Relaxed surfaces of CrTaO4 (I41md)

Miller indices refer to the conventional cell with roughly a = 6.6 Å, c = 6.0 Å. A slab's termination, or an adsorbate's site, needn't be the most stable one. Unless it was free, the lattice is the bulk crystal's, which may come from another functional.

A (100) slab (12 Cr, 48 O and 12 Ta atoms), relaxed in RPBE:
72
Lattice="9.0412 0 0 -0.8792 8.9983 0 0 0 24.2561" pbc="T T F"
O 7.595 3.396 7.467
O 2.635 7.896 7.467
O 5.534 1.115 7.554
O 0.573 5.614 7.554
O 8.15 0.873 8.583
O 2.955 1.363 8.627
Ta 6.598 2.29 8.571
O 1.061 3.075 8.633
O 5.028 3.698 8.58
O 3.19 5.373 8.583
O 7.036 5.862 8.627
Ta 1.637 6.789 8.571
O 5.142 7.575 8.633
O 0.068 8.197 8.58
Cr 4.524 0 8.734
Cr -0.437 4.499 8.734
Cr 3.05 3.375 8.788
Cr 7.131 7.874 8.788
Ta 1.054 1.155 8.966
Ta 5.135 5.654 8.966
O 5.524 1.102 10.133
O 7.531 3.324 10.095
O 0.564 5.601 10.133
O 2.571 7.823 10.095
O 1.038 1.136 10.845
O 3.077 3.39 10.767
O 5.119 5.635 10.845
O 7.158 7.889 10.767
Cr 0.01 0.006 12.128
O 3.508 0.91 12.128
Ta 5.611 1.196 12.128
O 7.554 1.325 12.128
Ta 2.167 2.385 12.128
O 5.543 3.142 12.128
Cr 7.582 3.377 12.128
O 0.568 3.578 12.128
Cr 4.091 4.506 12.128
O 7.589 5.409 12.128
Ta 0.651 5.696 12.128
O 2.594 5.824 12.128
Ta 6.248 6.884 12.128
O 0.583 7.641 12.128
Cr 2.622 7.876 12.128
O 4.649 8.077 12.128
O 1.038 1.136 13.411
O 5.119 5.635 13.411
O 3.077 3.39 13.489
O 7.158 7.889 13.489
O 5.524 1.102 14.123
O 0.564 5.601 14.123
O 7.531 3.324 14.161
O 2.571 7.823 14.161
Ta 1.054 1.155 15.29
Ta 5.135 5.654 15.29
Cr 4.524 0 15.523
Cr 3.05 3.375 15.468
Cr -0.437 4.499 15.523
Cr 7.131 7.874 15.468
O 2.955 1.363 15.629
O 1.061 3.075 15.623
O 7.036 5.862 15.629
O 5.142 7.575 15.623
O 8.15 0.873 15.673
Ta 6.598 2.29 15.685
O 5.028 3.698 15.677
O 3.19 5.373 15.673
Ta 1.637 6.789 15.685
O 0.068 8.197 15.677
O 5.534 1.115 16.702
O 0.573 5.614 16.702
O 7.595 3.396 16.789
O 2.635 7.896 16.789

A (100) slab with C added as an adsorbate (1 C, 12 Cr, 48 O and 12 Ta atoms, net moment 2.1 μB), relaxed in RPBE with the first 44 atoms held:
73
Lattice="-0.8792 8.9983 0 -9.0412 0 0 0 0 24.2561" pbc="T T F"
O -1.446 3.396 6.217
O -6.406 7.896 6.217
O -3.508 1.115 6.304
O -8.468 5.614 6.304
O -0.891 0.873 7.333
Ta -2.444 2.29 7.321
O -4.013 3.698 7.33
O -5.851 5.373 7.333
Ta -7.404 6.789 7.321
O -8.973 8.197 7.33
O -6.086 1.363 7.377
O -7.98 3.075 7.383
O -2.005 5.862 7.377
O -3.899 7.575 7.383
Cr -4.518 0 7.484
Cr -5.991 3.375 7.538
Cr -9.478 4.499 7.484
Cr -1.91 7.874 7.538
Ta -7.987 1.155 7.716
Ta -3.906 5.654 7.716
O -1.51 3.324 8.845
O -6.471 7.823 8.845
O -3.517 1.102 8.883
O -8.477 5.601 8.883
O -5.964 3.39 9.517
O -1.883 7.889 9.517
O -8.003 1.136 9.595
O -3.922 5.635 9.595
Cr -9.031 0.006 10.878
O -5.533 0.91 10.878
Ta -3.43 1.196 10.878
O -1.487 1.325 10.878
Ta -6.874 2.385 10.878
O -3.498 3.142 10.878
Cr -1.459 3.377 10.878
O -8.474 3.578 10.878
Cr -4.95 4.506 10.878
O -1.452 5.409 10.878
Ta -8.39 5.696 10.878
O -6.447 5.824 10.878
Ta -2.793 6.884 10.878
O -8.458 7.641 10.878
Cr -6.419 7.876 10.878
O -4.393 8.077 10.878
O -7.986 1.121 12.153
O -5.967 3.394 12.231
O -3.94 5.631 12.175
O -1.912 7.877 12.252
O -3.51 1.082 12.878
O -1.516 3.329 12.9
O -8.451 5.602 12.872
O -6.458 7.83 12.934
Ta -7.959 1.138 14.027
Ta -3.839 5.452 14.029
Cr -6.032 3.384 14.244
Cr -9.469 4.492 14.243
Cr -4.597 0.063 14.277
O -1.978 5.829 14.288
Cr -1.803 7.878 14.347
O -0.837 0.907 14.38
O -6.066 1.395 14.393
Ta -2.374 2.224 14.43
O -7.988 3.061 14.374
O -4.013 3.613 14.384
O -5.79 5.403 14.444
Ta -7.361 6.775 14.461
O -8.932 8.202 14.475
O -3.886 7.51 14.692
O -8.443 5.595 15.445
O -3.485 1.116 15.465
O -1.468 3.4 15.531
O -6.433 7.925 15.575
C -3.002 7.847 15.672

A (100) slab with C added as an adsorbate (1 C, 12 Cr, 48 O and 12 Ta atoms, net moment 2.3 μB), relaxed in RPBE with the first 44 atoms held:
73
Lattice="-0.8792 8.9983 0 -9.0412 0 0 0 0 24.2561" pbc="T T F"
O -1.446 3.396 6.217
O -6.406 7.896 6.217
O -3.508 1.115 6.304
O -8.468 5.614 6.304
O -0.891 0.873 7.333
Ta -2.444 2.29 7.321
O -4.013 3.698 7.33
O -5.851 5.373 7.333
Ta -7.404 6.789 7.321
O -8.973 8.197 7.33
O -6.086 1.363 7.377
O -7.98 3.075 7.383
O -2.005 5.862 7.377
O -3.899 7.575 7.383
Cr -4.518 0 7.484
Cr -5.991 3.375 7.538
Cr -9.478 4.499 7.484
Cr -1.91 7.874 7.538
Ta -7.987 1.155 7.716
Ta -3.906 5.654 7.716
O -1.51 3.324 8.845
O -6.471 7.823 8.845
O -3.517 1.102 8.883
O -8.477 5.601 8.883
O -5.964 3.39 9.517
O -1.883 7.889 9.517
O -8.003 1.136 9.595
O -3.922 5.635 9.595
Cr -9.031 0.006 10.878
O -5.533 0.91 10.878
Ta -3.43 1.196 10.878
O -1.487 1.325 10.878
Ta -6.874 2.385 10.878
O -3.498 3.142 10.878
Cr -1.459 3.377 10.878
O -8.474 3.578 10.878
Cr -4.95 4.506 10.878
O -1.452 5.409 10.878
Ta -8.39 5.696 10.878
O -6.447 5.824 10.878
Ta -2.793 6.884 10.878
O -8.458 7.641 10.878
Cr -6.419 7.876 10.878
O -4.393 8.077 10.878
O -3.911 5.612 12.149
O -8.013 1.15 12.165
O -5.966 3.392 12.24
O -1.907 7.893 12.239
O -3.494 1.121 12.88
O -1.529 3.276 12.944
O -8.485 5.581 12.869
O -6.482 7.841 12.892
Ta -7.87 1.128 14.036
Ta -3.929 5.696 14.024
Cr -6.05 3.422 14.219
Cr -5.385 8.981 14.241
Cr -0.447 4.48 14.282
O -3.988 7.563 14.271
Cr -1.927 7.785 14.328
O -8.963 8.203 14.308
O -6.046 1.39 14.362
O -8.021 3.052 14.37
O -5.879 5.381 14.388
O -2.032 5.827 14.415
Ta -7.421 6.79 14.423
Ta -2.58 2.41 14.461
O -4.088 3.714 14.478
O -0.838 0.879 14.794
O -3.509 1.105 15.45
O -8.473 5.627 15.453
O -6.429 7.903 15.522
O -1.496 3.413 15.572
C -2.024 8.885 15.7

A (100) slab with C added as an adsorbate (1 C, 12 Cr, 48 O and 12 Ta atoms, net moment 3.9 μB), relaxed in RPBE with the first 44 atoms held:
73
Lattice="-0.8792 8.9983 0 -9.0412 0 0 0 0 24.2561" pbc="T T F"
O -1.446 3.396 6.217
O -6.406 7.896 6.217
O -3.508 1.115 6.304
O -8.468 5.614 6.304
O -0.891 0.873 7.333
Ta -2.444 2.29 7.321
O -4.013 3.698 7.33
O -5.851 5.373 7.333
Ta -7.404 6.789 7.321
O -8.973 8.197 7.33
O -6.086 1.363 7.377
O -7.98 3.075 7.383
O -2.005 5.862 7.377
O -3.899 7.575 7.383
Cr -4.518 0 7.484
Cr -5.991 3.375 7.538
Cr -9.478 4.499 7.484
Cr -1.91 7.874 7.538
Ta -7.987 1.155 7.716
Ta -3.906 5.654 7.716
O -1.51 3.324 8.845
O -6.471 7.823 8.845
O -3.517 1.102 8.883
O -8.477 5.601 8.883
O -5.964 3.39 9.517
O -1.883 7.889 9.517
O -8.003 1.136 9.595
O -3.922 5.635 9.595
Cr -9.031 0.006 10.878
O -5.533 0.91 10.878
Ta -3.43 1.196 10.878
O -1.487 1.325 10.878
Ta -6.874 2.385 10.878
O -3.498 3.142 10.878
Cr -1.459 3.377 10.878
O -8.474 3.578 10.878
Cr -4.95 4.506 10.878
O -1.452 5.409 10.878
Ta -8.39 5.696 10.878
O -6.447 5.824 10.878
Ta -2.793 6.884 10.878
O -8.458 7.641 10.878
Cr -6.419 7.876 10.878
O -4.393 8.077 10.878
O -5.949 3.402 12.134
O -8.005 1.13 12.16
O -3.924 5.638 12.166
O -1.886 7.887 12.249
O -3.476 1.129 12.902
O -1.489 3.36 12.905
O -8.52 5.579 12.872
O -6.481 7.798 12.927
Ta -7.966 1.185 14.048
Ta -3.942 5.614 14.049
Cr -1.913 7.866 14.193
Cr -0.451 4.502 14.341
Cr -5.392 8.985 14.293
O -0.899 0.862 14.402
O -6.089 1.343 14.397
Ta -2.47 2.249 14.408
O -7.99 3.072 14.401
O -2.016 5.867 14.391
Ta -7.396 6.81 14.413
O -3.891 7.562 14.369
O -8.984 8.187 14.417
O -3.993 3.689 14.471
O -5.858 5.381 14.467
Cr -5.995 3.361 14.867
O -8.525 5.586 15.409
O -3.474 1.107 15.478
O -1.403 3.421 15.471
O -6.434 7.882 15.555
C -6.026 3.338 16.452

A (100) slab (12 Cr, 48 O and 12 Ta atoms), relaxed in RPBE with the first 44 atoms held:
72
Lattice="-0.8792 8.9983 0 -9.0412 0 0 0 0 24.2561" pbc="T T F"
O -1.446 3.396 6.217
O -6.406 7.896 6.217
O -3.508 1.115 6.304
O -8.468 5.614 6.304
O -0.891 0.873 7.333
Ta -2.444 2.29 7.321
O -4.013 3.698 7.33
O -5.851 5.373 7.333
Ta -7.404 6.789 7.321
O -8.973 8.197 7.33
O -6.086 1.363 7.377
O -7.98 3.075 7.383
O -2.005 5.862 7.377
O -3.899 7.575 7.383
Cr -4.518 0 7.484
Cr -5.991 3.375 7.538
Cr -9.478 4.499 7.484
Cr -1.91 7.874 7.538
Ta -7.987 1.155 7.716
Ta -3.906 5.654 7.716
O -1.51 3.324 8.845
O -6.471 7.823 8.845
O -3.517 1.102 8.883
O -8.477 5.601 8.883
O -5.964 3.39 9.517
O -1.883 7.889 9.517
O -8.003 1.136 9.595
O -3.922 5.635 9.595
Cr -9.031 0.006 10.878
O -5.533 0.91 10.878
Ta -3.43 1.196 10.878
O -1.487 1.325 10.878
Ta -6.874 2.385 10.878
O -3.498 3.142 10.878
Cr -1.459 3.377 10.878
O -8.474 3.578 10.878
Cr -4.95 4.506 10.878
O -1.452 5.409 10.878
Ta -8.39 5.696 10.878
O -6.447 5.824 10.878
Ta -2.793 6.884 10.878
O -8.458 7.641 10.878
Cr -6.419 7.876 10.878
O -4.393 8.077 10.878
O -8.004 1.136 12.16
O -5.964 3.389 12.247
O -3.923 5.636 12.159
O -1.883 7.888 12.246
O -3.516 1.103 12.869
O -1.512 3.323 12.911
O -8.476 5.603 12.869
O -6.472 7.822 12.91
Ta -7.987 1.155 14.038
Ta -3.906 5.654 14.038
Cr -5.992 3.375 14.201
Cr -1.911 7.875 14.202
Cr -4.516 0 14.265
Cr -9.476 4.499 14.265
O -0.89 0.87 14.414
O -6.084 1.37 14.372
Ta -2.442 2.292 14.44
O -7.973 3.078 14.373
O -4.019 3.699 14.419
O -5.851 5.368 14.413
O -2.003 5.868 14.372
Ta -7.402 6.79 14.44
O -3.893 7.577 14.373
O -8.978 8.198 14.419
O -3.503 1.119 15.455
O -1.449 3.396 15.546
O -8.464 5.62 15.456
O -6.408 7.895 15.544
